Relaxed structures from a DFT study of interstitial H near the interface of SiO2 on 4H-SiC(1-100)

They can include metastable forms and reference structures, such as a clean host or a free molecule. Learned potentials proposed many of the starting structures, and made any amorphous part.

A periodic cell (C80H5O69Si112, charge -1), relaxed in r2SCAN:
266
Lattice="12.3112 0 0 0 10.0772 0 -0.1149 0.7693 25.09" pbc="T T T"
C 4.608 7.186 0.144
Si 7.633 5.148 0.151
Si 4.532 5.273 0.161
C 7.762 7.06 0.188
C 1.494 7.181 0.226
H 3.041 10.03 0.163
Si 10.756 5.143 0.339
Si 1.485 5.291 0.307
C 10.744 7.035 0.358
C 6.082 4.574 1.038
Si 6.167 7.766 1.04
Si 6.1 2.691 1.125
Si 3.033 2.784 1.12
C 9.16 4.541 1.121
Si 3.06 7.763 1.114
C 6.172 9.652 1.149
Si 9.191 2.698 1.217
Si 12.301 2.652 1.152
C -0.005 4.538 1.172
C 3.04 4.677 1.181
Si 9.214 7.754 1.183
Si 12.285 7.761 1.167
C 3.048 9.632 1.188
C 12.24 9.64 1.183
C 9.197 9.652 1.167
Si 1.503 0.197 2.031
Si 4.599 0.204 2.01
C 1.533 2.09 2.029
C 4.557 2.103 2.001
Si 7.669 0.19 2.075
Si 10.728 0.187 2.083
C 7.638 2.088 2.059
C 10.749 2.083 2.067
C 6.152 7.12 2.845
Si 6.116 5.22 2.862
Si 9.185 5.216 2.905
Si 12.287 5.207 2.942
Si 3.05 5.256 2.941
C 3.057 7.145 2.909
C 9.211 7.113 2.94
C 12.289 7.108 2.933
Si 1.517 2.714 3.811
Si 4.576 2.717 3.792
Si 7.655 2.712 3.82
Si 10.746 2.71 3.828
C 1.516 4.604 3.838
C 4.591 4.608 3.8
C 7.649 4.6 3.795
C 10.731 4.598 3.812
Si 7.667 7.742 3.801
Si 10.751 7.739 3.826
Si 1.517 7.754 3.814
Si 4.607 7.758 3.773
C 1.504 9.643 3.813
C 4.599 9.647 3.795
C 7.672 9.63 3.836
C 10.74 9.628 3.844
Si 3.052 0.193 4.69
Si 6.128 0.195 4.699
Si 9.207 0.19 4.724
Si 12.284 0.193 4.713
C 3.048 2.09 4.697
C 6.116 2.09 4.687
C 9.203 2.089 4.712
C 12.285 2.091 4.707
Si 1.508 5.237 5.613
Si 4.592 5.238 5.579
Si 7.661 5.237 5.58
Si 10.738 5.236 5.593
C 1.514 7.132 5.6
C 4.6 7.135 5.564
C 7.67 7.129 5.582
C 10.749 7.127 5.602
Si 3.045 2.719 6.47
Si 6.126 2.717 6.457
Si 9.21 2.719 6.488
Si 12.278 2.72 6.482
C 3.055 4.61 6.494
C 6.122 4.605 6.463
C 9.205 4.609 6.481
C 12.27 4.61 6.496
Si -0.029 7.756 6.496
Si 3.06 7.755 6.475
Si 6.135 7.758 6.466
Si 9.209 7.756 6.484
C -0.028 9.644 6.489
C 3.049 9.644 6.47
C 6.132 9.646 6.472
C 9.214 9.645 6.495
C 4.59 2.094 7.328
Si 4.59 10.275 7.35
C 1.499 2.096 7.358
C 7.664 2.097 7.352
C 10.752 2.104 7.393
Si 1.51 10.277 7.369
Si 7.672 10.279 7.365
Si 10.753 10.281 7.389
Si 6.123 5.241 8.237
C 6.144 7.134 8.236
Si 3.055 5.24 8.286
Si 9.207 5.246 8.267
Si 12.263 5.243 8.283
C -0.036 7.136 8.282
C 3.062 7.135 8.263
C 9.212 7.139 8.261
Si 1.489 2.718 9.132
Si 4.595 2.725 9.086
Si 7.663 2.729 9.125
C 7.654 4.616 9.107
Si 4.621 7.751 9.138
Si 7.675 7.768 9.145
C 1.506 9.649 9.146
C 4.597 9.636 9.116
C 7.679 9.654 9.135
Si 10.754 2.734 9.188
C 1.488 4.608 9.156
C 4.61 4.613 9.173
C 10.729 4.625 9.214
Si 1.515 7.761 9.151
Si 10.733 7.768 9.181
C 10.76 9.658 9.166
C 3.054 2.069 9.92
C 6.111 2.097 9.967
C 9.197 2.102 10.018
Si 3.062 10.248 10.009
Si 6.128 10.288 9.991
Si 9.218 10.296 10.036
C -0.012 2.121 10.111
Si -0.016 10.292 10.078
Si 1.478 5.257 10.933
Si 7.642 5.258 10.864
C 1.519 7.148 10.928
C 4.662 7.136 10.922
C 7.679 7.158 10.925
Si 4.65 5.242 10.998
Si 10.72 5.28 11.03
C 10.714 7.173 10.989
Si 3.039 2.722 11.625
Si 6.07 2.712 11.73
Si 9.21 2.712 11.794
C 3.031 4.61 11.751
C 9.121 4.588 11.784
Si 3.11 7.721 11.773
Si -0.028 7.786 11.811
Si 6.171 7.824 11.82
C 3.077 9.592 11.791
C 6.138 9.698 11.751
C 9.223 9.718 11.816
Si -0.012 2.782 11.941
C 6.21 4.584 11.895
Si 9.174 7.843 11.865
C -0.009 9.65 11.863
C -0.051 4.677 11.955
C 4.52 2.114 12.6
C 7.608 2.143 12.63
C 1.617 2.071 12.663
C 10.734 2.11 12.708
Si 1.571 10.241 12.698
Si 4.596 10.3 12.654
Si 7.652 10.355 12.655
Si 10.77 10.316 12.76
O 8.719 4.952 13.162
O 3.277 6.949 13.223
O 12.244 7.136 13.312
O 6.371 7.502 13.439
Si 2.986 5.359 13.463
O 8.961 7.584 13.487
Si 7.183 4.473 13.602
H 10.662 2.481 13.741
Si 0.061 5.544 13.671
O 7.321 2.842 13.893
O 2.136 2.543 13.961
Si 3.781 2.806 14.145
H 4.633 9.835 14.055
O 1.56 5.27 14.206
O 1.732 9.722 14.221
O 7.603 9.743 14.158
O 4.02 4.436 14.317
Si 7.639 8.112 14.319
O 10.866 9.835 14.305
O 11.373 5.187 14.881
O 6.781 5.114 14.996
O 4.237 2.126 15.506
O 2.808 7.742 15.722
Si 1.764 8.993 15.67
Si 11.195 9.437 15.849
O 7.592 7.855 15.892
O 0.232 8.514 15.94
O 11.054 3.14 16.447
Si 11.302 4.748 16.463
Si 6.225 5.211 16.54
O 5.086 6.393 16.457
O 9.893 8.794 16.484
O 11.591 0.656 16.7
Si 4.005 7.515 16.818
O 2.292 10.085 16.758
Si 4.258 2.875 16.953
O 5.561 3.796 17.011
O 3.017 3.906 17.125
O 4.636 9.02 17.086
O 0.476 4.967 17.159
Si 8.47 8.418 17.185
O 10.124 5.46 17.253
Si 11.748 2.055 17.419
O 7.404 5.457 17.544
O 0.995 2.445 17.636
Si 3.61 10.146 17.722
Si 1.563 3.95 17.822
O 4.186 1.574 17.933
O 7.73 9.719 17.899
O 3.229 7.101 18.188
O 8.689 7.314 18.287
Si 8.868 5.577 18.375
O 11.134 2.07 18.899
O 8.706 3.863 18.86
O 3.221 9.577 19.196
O 1.806 4.298 19.386
Si 3.309 7.986 19.543
Si 7.97 10.114 19.478
O 9.566 9.757 19.589
H 9.391 5.825 19.751
O 7.763 1.611 19.925
Si 8.512 3.086 20.233
O 4.756 7.668 20.177
O 11.649 8.096 20.345
O 2.036 7.597 20.433
O 6.99 9.159 20.415
Si 11.282 2.094 20.503
Si 10.64 9.334 20.705
Si 1.183 4.293 20.872
O 9.878 2.66 21.042
O 0.18 3.037 21.033
Si 6.084 7.959 21.047
O 11.551 10.648 21.016
O 0.386 5.697 21.085
Si 0.578 7.308 21.056
O 6.892 6.572 21.255
O 7.848 4.121 21.383
O 2.422 4.104 21.948
O 9.649 8.973 21.931
Si 7.835 5.567 22.118
O 9.236 6.41 22.37
O 5.489 8.298 22.519
O 0.614 7.88 22.564
Si 9.357 7.885 23.049
O 2.937 8.952 23.102
Si 2.737 4.491 23.48
Si 1.403 8.78 23.621
Si 4.479 8.907 23.589
O 4.088 5.406 23.747
O 7.342 5.407 23.695
O 0.776 10.299 23.678
O 4.972 10.474 23.722
O 7.648 0.902 23.851
O 10.501 0.871 23.881
O 1.457 5.409 23.905
O 7.988 8.254 23.897
H 10.708 5.484 24.023
O 10.638 8.127 24.033
Si 11.989 1.037 24.55
Si 6.171 1.109 24.538
Si 9.074 1.206 24.583
O 2.86 3.252 24.569
O 5.95 2.717 24.74
O -0.085 2.656 24.763
O 9.087 2.826 24.808

A periodic cell (C80H5O69Si112, charge -1), relaxed in r2SCAN:
266
Lattice="12.3112 0 0 0 10.0772 0 -0.1149 0.7693 25.09" pbc="T T T"
Si 7.625 5.164 0.175
Si 4.528 5.273 0.169
C 7.76 7.069 0.207
C 1.491 7.178 0.238
C 4.604 7.187 0.157
H 3.036 10.024 0.173
Si 10.751 5.142 0.343
Si 1.48 5.288 0.313
C 10.743 7.035 0.368
C 6.077 4.573 1.046
Si 6.098 2.689 1.136
Si 3.029 2.779 1.121
C 9.155 4.539 1.122
Si 3.056 7.758 1.13
Si 6.163 7.768 1.056
Si 12.297 2.647 1.157
Si 9.186 2.695 1.224
C 12.301 4.533 1.173
C 3.036 4.672 1.183
Si 9.215 7.755 1.199
Si 12.283 7.757 1.182
C 3.044 9.627 1.198
C 12.236 9.635 1.19
C 6.169 9.652 1.159
C 9.194 9.65 1.177
Si 1.499 0.191 2.041
Si 4.594 0.2 2.022
C 1.529 2.084 2.03
C 4.553 2.099 2.003
Si 7.667 0.186 2.089
Si 10.725 0.182 2.094
C 7.636 2.083 2.066
C 10.745 2.078 2.07
Si 3.047 5.247 2.947
Si 6.113 5.214 2.873
Si 9.183 5.209 2.913
Si 12.284 5.197 2.948
C 3.055 7.135 2.918
C 6.151 7.113 2.853
C 9.21 7.105 2.947
C 12.287 7.098 2.941
Si 1.514 2.703 3.817
Si 4.573 2.706 3.799
Si 7.654 2.702 3.829
Si 10.743 2.7 3.835
C 1.512 4.593 3.84
C 4.588 4.597 3.803
C 7.647 4.59 3.798
C 10.729 4.587 3.814
Si 1.514 7.743 3.825
Si 4.605 7.749 3.784
Si 7.667 7.732 3.813
Si 10.75 7.728 3.838
C 1.501 9.632 3.82
C 4.598 9.638 3.802
C 7.671 9.62 3.844
C 10.738 9.618 3.851
Si 3.049 0.181 4.699
Si 6.127 0.183 4.709
Si 9.206 0.177 4.737
Si 12.281 0.18 4.725
C 3.045 2.077 4.698
C 6.115 2.077 4.69
C 9.202 2.076 4.717
C 12.282 2.078 4.71
Si 1.505 5.222 5.618
Si 4.59 5.223 5.584
Si 7.661 5.222 5.587
Si 10.737 5.221 5.598
C 1.51 7.117 5.606
C 4.6 7.12 5.569
C 7.67 7.114 5.588
C 10.747 7.112 5.608
Si 3.042 2.701 6.474
Si 6.127 2.699 6.463
Si 9.211 2.701 6.497
Si 12.275 2.702 6.489
C 3.052 4.592 6.492
C 6.122 4.587 6.463
C 9.205 4.59 6.482
C 12.268 4.592 6.498
Si 3.059 7.738 6.482
Si 6.136 7.741 6.475
Si 9.209 7.739 6.496
Si 12.279 7.738 6.508
C 3.047 9.627 6.474
C 6.135 9.629 6.477
C 9.215 9.627 6.504
C 12.28 9.626 6.497
C 4.589 2.074 7.324
C 1.496 2.076 7.359
C 7.666 2.075 7.356
C 10.75 2.084 7.401
Si 1.506 10.258 7.378
Si 4.591 10.255 7.352
Si 7.675 10.258 7.379
Si 10.751 10.261 7.408
Si 6.125 5.219 8.237
C 6.147 7.112 8.24
Si 3.052 5.219 8.284
Si 9.211 5.223 8.27
Si 12.26 5.221 8.289
C 3.061 7.113 8.262
C 9.212 7.116 8.269
C 12.27 7.114 8.29
Si 1.485 2.692 9.137
Si 4.594 2.7 9.082
Si 7.669 2.7 9.133
C 7.658 4.589 9.098
Si 4.622 7.728 9.138
C 4.6 9.612 9.111
C 7.687 9.629 9.147
Si 10.752 2.707 9.201
C 1.488 4.583 9.151
C 4.608 4.589 9.162
C 10.728 4.6 9.217
Si 1.513 7.74 9.154
Si 7.678 7.744 9.159
Si 10.729 7.744 9.201
C 1.502 9.627 9.151
C 10.759 9.632 9.184
C 3.054 2.044 9.912
C 6.11 2.066 9.956
C 9.2 2.071 10.035
Si 3.064 10.222 10.004
Si 6.132 10.259 9.992
C -0.015 2.094 10.118
Si -0.021 10.265 10.106
Si 9.224 10.262 10.077
Si 1.479 5.23 10.926
Si 7.651 5.228 10.85
C 1.518 7.12 10.922
C 4.661 7.108 10.917
C 7.68 7.126 10.938
Si 4.647 5.216 10.98
Si 10.721 5.254 11.036
C 10.707 7.147 11.009
Si 3.037 2.694 11.616
Si 6.069 2.668 11.714
C 3.035 4.583 11.741
C 6.14 9.673 11.749
Si 9.224 2.666 11.821
C 6.206 4.542 11.849
C 9.123 4.547 11.781
Si 3.108 7.696 11.766
Si -0.024 7.773 11.814
Si 6.166 7.8 11.823
C 3.084 9.565 11.773
C -0.046 4.641 11.944
Si 9.165 7.818 11.907
C -0.006 9.625 11.887
C 9.228 9.686 11.862
Si -0.021 2.739 11.953
C 4.518 2.084 12.589
C 7.602 2.109 12.633
Si 4.595 10.268 12.645
C 1.618 2.045 12.651
Si 1.581 10.215 12.691
Si 7.652 10.32 12.677
C 10.74 2.064 12.753
Si 10.788 10.241 12.918
O 8.692 4.932 13.15
O 3.277 6.92 13.216
O -0.036 7.102 13.299
O 6.335 7.496 13.447
Si 7.145 4.442 13.518
Si 2.993 5.33 13.451
O 8.908 7.543 13.525
Si 0.089 5.519 13.632
H 10.675 2.478 13.771
O 2.133 2.523 13.949
O 7.292 2.83 13.885
H 4.639 9.808 14.046
Si 3.774 2.771 14.128
O 1.572 5.233 14.2
O 1.859 9.733 14.2
O 7.555 9.722 14.187
O 4.013 4.4 14.316
Si 7.596 8.095 14.351
O 10.906 9.692 14.401
O 6.604 5.131 14.836
O 11.392 5.159 14.836
O 4.226 2.091 15.496
Si 1.796 8.981 15.631
O 2.88 7.748 15.715
O 0.307 8.454 15.828
O 7.454 7.815 15.938
Si 11.249 9.351 16.226
O 11.629 0.873 16.396
Si 11.379 4.837 16.425
Si 6.151 5.16 16.385
O 9.652 8.893 16.352
O 5.103 6.386 16.534
O 10.974 3.293 16.595
O 2.305 10.081 16.742
Si 4.021 7.531 16.847
Si 4.236 2.853 16.927
O 5.549 3.773 16.977
O 3.02 3.91 17.094
O 0.534 5.056 17.127
O 4.656 9.028 17.139
O 7.53 5.244 17.17
O 10.22 5.679 17.164
Si 8.369 8.444 17.182
Si 11.735 2.095 17.374
O 0.957 2.532 17.682
H 11.467 9.027 17.698
Si 3.595 10.154 17.723
Si 1.585 4.013 17.814
O 4.179 1.583 17.939
Si 8.831 5.641 17.996
O 7.644 9.704 17.974
O 3.242 7.12 18.22
O 8.578 7.238 18.305
O 11.082 1.982 18.851
O 8.913 4.458 19.141
O 3.181 9.614 19.203
O 1.865 4.398 19.364
Si 7.955 10.249 19.492
Si 3.302 8.031 19.557
O 9.516 9.803 19.626
O 7.869 1.844 19.767
O 4.774 7.777 20.183
Si 8.583 3.299 20.267
Si 11.305 2.121 20.441
O 11.622 8.12 20.39
O 2.036 7.624 20.454
O 6.957 9.366 20.493
Si 10.623 9.374 20.717
Si 1.214 4.333 20.837
O 0.235 3.048 20.91
O 9.951 2.819 20.994
O 11.512 10.7 21.037
O 0.378 5.716 21.066
Si 0.573 7.33 21.067
Si 6.088 8.087 21.066
O 6.937 6.702 21.226
O 7.817 4.203 21.423
O 2.423 4.127 21.941
O 9.637 9.011 21.95
Si 7.806 5.669 22.143
O 9.243 6.448 22.351
O 0.615 7.872 22.583
O 5.495 8.328 22.551
Si 9.367 7.916 23.065
O 2.932 8.957 23.115
Si 2.734 4.499 23.482
Si 1.399 8.779 23.639
Si 4.468 8.923 23.617
O 4.085 5.412 23.749
O 7.309 5.481 23.697
O 0.765 10.296 23.682
O 4.955 10.492 23.743
O 7.641 0.899 23.858
O 10.492 0.872 23.889
O 1.452 5.412 23.906
O 7.994 8.254 23.913
H 10.697 5.494 24.024
O 10.648 8.139 24.044
Si 11.982 1.032 24.559
Si 6.166 1.113 24.554
Si 9.067 1.202 24.598
O 2.856 3.255 24.564
O 5.956 2.723 24.746
O -0.091 2.652 24.765
O 9.077 2.825 24.812

A periodic cell (C80H5O69Si112, charge -1), relaxed in r2SCAN:
266
Lattice="12.3112 0 0 0 10.0772 0 -0.1149 0.7693 25.09" pbc="T T T"
C 4.609 7.19 0.149
Si 7.64 5.149 0.163
Si 4.538 5.277 0.167
C 7.764 7.061 0.194
C 1.496 7.181 0.23
H 3.043 10.031 0.166
Si 10.759 5.144 0.343
Si 1.489 5.292 0.309
C 10.746 7.036 0.364
C 6.086 4.577 1.045
Si 6.169 7.768 1.045
Si 6.104 2.693 1.13
Si 3.037 2.785 1.124
C 9.166 4.542 1.13
Si 3.062 7.765 1.119
Si -0.006 2.653 1.154
Si 9.195 2.7 1.221
C -0.001 4.539 1.174
C 3.045 4.678 1.184
Si 9.217 7.756 1.189
Si 12.287 7.762 1.172
C 3.051 9.634 1.191
C 12.243 9.641 1.186
C 6.175 9.654 1.153
C 9.2 9.654 1.17
Si 1.507 0.199 2.034
Si 4.602 0.206 2.014
C 1.537 2.092 2.03
C 4.561 2.105 2.004
Si 7.673 0.192 2.08
Si 10.731 0.188 2.087
C 7.642 2.089 2.062
C 10.753 2.084 2.069
C 6.155 7.122 2.849
Si 6.12 5.222 2.867
Si 9.19 5.218 2.91
Si 12.291 5.208 2.945
Si 3.054 5.258 2.944
C 3.06 7.146 2.912
C 9.214 7.114 2.945
C 12.293 7.109 2.937
Si 1.521 2.716 3.813
Si 4.58 2.718 3.795
Si 7.659 2.714 3.823
Si 10.75 2.712 3.83
C 1.52 4.605 3.84
C 4.594 4.609 3.803
C 7.653 4.602 3.798
C 10.736 4.599 3.815
Si 7.671 7.743 3.805
Si 10.755 7.74 3.83
Si 1.52 7.756 3.818
Si 4.61 7.76 3.777
C 1.508 9.644 3.816
C 4.603 9.649 3.798
C 7.676 9.632 3.84
C 10.744 9.629 3.847
Si 3.055 0.195 4.693
Si 6.131 0.197 4.702
Si 9.211 0.192 4.728
Si 12.288 0.195 4.716
C -0.022 2.092 4.708
C 3.052 2.091 4.698
C 6.12 2.091 4.689
C 9.207 2.09 4.714
Si 1.512 5.239 5.614
Si 4.596 5.24 5.581
Si 7.665 5.238 5.583
Si 10.743 5.237 5.595
C 1.517 7.134 5.603
C 4.604 7.136 5.567
C 7.674 7.131 5.585
C 10.753 7.128 5.605
Si -0.028 2.721 6.483
Si 3.049 2.72 6.471
Si 6.13 2.719 6.458
Si 9.214 2.72 6.49
C 3.059 4.611 6.495
C 6.126 4.607 6.465
C 9.209 4.61 6.482
C 12.275 4.611 6.497
Si -0.025 7.757 6.5
Si 3.064 7.756 6.478
Si 6.139 7.76 6.469
Si 9.214 7.758 6.487
C -0.024 9.645 6.492
C 3.053 9.645 6.472
C 6.137 9.647 6.474
C 9.219 9.647 6.498
C 4.594 2.095 7.328
C 1.503 2.096 7.358
C 7.669 2.098 7.352
C 10.756 2.105 7.394
Si 1.514 10.278 7.372
Si 4.594 10.277 7.351
Si 7.677 10.281 7.368
Si 10.757 10.282 7.392
Si 6.127 5.244 8.237
C 6.148 7.136 8.238
Si 3.059 5.241 8.286
Si 9.212 5.247 8.267
Si 12.267 5.244 8.284
C -0.033 7.137 8.285
C 3.066 7.136 8.265
C 9.216 7.141 8.263
Si 1.494 2.718 9.132
Si 4.598 2.726 9.085
Si 7.668 2.73 9.124
C 7.659 4.617 9.104
Si 4.625 7.753 9.14
Si 7.68 7.77 9.148
C 1.51 9.649 9.149
C 4.601 9.638 9.116
C 7.685 9.656 9.137
Si 10.758 2.734 9.188
C 1.494 4.609 9.154
C 4.614 4.615 9.171
C 10.733 4.626 9.213
Si 1.518 7.762 9.154
Si 10.736 7.769 9.186
C 10.764 9.658 9.169
C 3.058 2.07 9.92
C 6.115 2.098 9.963
C 9.201 2.103 10.016
Si 3.067 10.249 10.011
Si 6.133 10.29 9.991
Si 9.224 10.297 10.042
C -0.007 2.119 10.11
Si -0.013 10.29 10.082
Si 1.486 5.258 10.929
Si 7.648 5.264 10.859
C 1.522 7.148 10.932
C 4.666 7.138 10.922
C 7.685 7.161 10.926
Si 4.654 5.245 10.994
Si 10.724 5.282 11.027
C 10.714 7.175 10.993
Si 3.044 2.721 11.624
Si 6.075 2.711 11.724
C 3.036 4.61 11.75
C 6.142 9.703 11.748
Si 9.215 2.715 11.791
C 9.126 4.591 11.779
Si 3.115 7.723 11.774
Si -0.028 7.785 11.815
Si 6.177 7.828 11.823
C 3.082 9.594 11.793
C 9.232 9.722 11.825
Si -0.007 2.779 11.936
C 6.213 4.584 11.884
C -0.043 4.673 11.941
Si 9.174 7.847 11.88
C -0.006 9.649 11.87
C 4.525 2.116 12.598
C 7.613 2.146 12.623
C 1.622 2.068 12.665
C 10.738 2.118 12.703
Si 1.575 10.237 12.703
Si 4.603 10.301 12.654
Si 7.657 10.358 12.656
Si 10.778 10.324 12.778
O 8.718 4.962 13.156
O 3.281 6.949 13.224
O 12.234 7.12 13.314
O 6.373 7.512 13.436
Si 2.992 5.36 13.46
O 8.955 7.598 13.499
Si 7.18 4.476 13.576
Si 0.071 5.527 13.648
H 10.669 2.488 13.736
O 7.325 2.85 13.885
O 2.143 2.542 13.963
Si 3.788 2.806 14.142
H 4.639 9.838 14.056
O 1.565 5.267 14.202
O 1.739 9.71 14.223
O 7.601 9.761 14.159
O 4.021 4.436 14.32
Si 7.631 8.13 14.347
O 10.912 9.896 14.335
O 11.381 5.112 14.844
O 6.75 5.11 14.966
O 4.25 2.128 15.504
O 2.8 7.723 15.724
Si 1.747 8.97 15.668
O 7.524 7.866 15.905
O 0.218 8.479 15.922
Si 11.165 9.398 15.873
O 11.122 3.007 16.387
Si 11.325 4.617 16.396
O 9.827 8.769 16.42
Si 6.201 5.204 16.497
O 5.081 6.385 16.478
O 11.597 0.538 16.839
Si 3.995 7.512 16.823
O 2.279 10.061 16.76
Si 4.26 2.863 16.953
O 5.564 3.796 17.021
O 3.015 3.89 17.131
O 4.625 9.011 17.087
O 0.452 4.891 17.151
O 10.063 5.237 17.162
Si 8.428 8.361 17.299
Si 11.781 1.978 17.451
O 7.444 5.428 17.466
O 1.025 2.385 17.669
Si 3.598 10.134 17.722
Si 1.564 3.904 17.834
O 4.178 1.563 17.93
O 7.702 9.844 17.895
O 3.22 7.094 18.192
Si 8.839 5.167 18.255
O 11.145 2.132 18.921
O 8.738 3.691 18.938
H 8.867 7.116 18.904
O 3.214 9.569 19.2
O 1.793 4.284 19.39
O 9.07 6.228 19.434
Si 3.299 7.978 19.548
Si 7.949 10.095 19.48
O 9.555 9.745 19.6
O 7.739 1.562 20.068
O 4.737 7.651 20.19
O 11.642 8.077 20.35
Si 8.511 2.99 20.374
O 2.024 7.587 20.434
O 7.002 9.098 20.416
Si 11.312 2.079 20.526
Si 10.64 9.32 20.705
Si 1.192 4.287 20.887
O 11.58 10.623 20.991
O 9.911 2.615 21.115
O 0.202 3.021 21.069
O 0.385 5.684 21.097
Si 0.57 7.296 21.064
Si 6.066 7.933 21.061
O 6.826 6.527 21.308
O 7.865 4.102 21.42
O 2.442 4.11 21.95
O 9.661 8.983 21.946
Si 7.835 5.569 22.134
O 9.227 6.419 22.374
O 5.481 8.314 22.524
O 0.611 7.875 22.569
Si 9.356 7.891 23.056
O 2.933 8.956 23.107
Si 2.749 4.494 23.486
Si 1.4 8.779 23.625
Si 4.475 8.915 23.597
O 7.36 5.391 23.713
O 0.772 10.298 23.678
O 4.967 10.483 23.732
O 4.098 5.409 23.752
O 7.649 0.907 23.854
O 10.502 0.873 23.884
O 1.466 5.41 23.906
O 7.986 8.258 23.903
H 10.707 5.487 24.027
O 10.637 8.128 24.04
Si 6.172 1.112 24.544
Si 11.99 1.037 24.554
Si 9.076 1.207 24.588
O 2.867 3.254 24.572
O 5.954 2.721 24.744
O -0.082 2.657 24.765
O 9.091 2.828 24.812
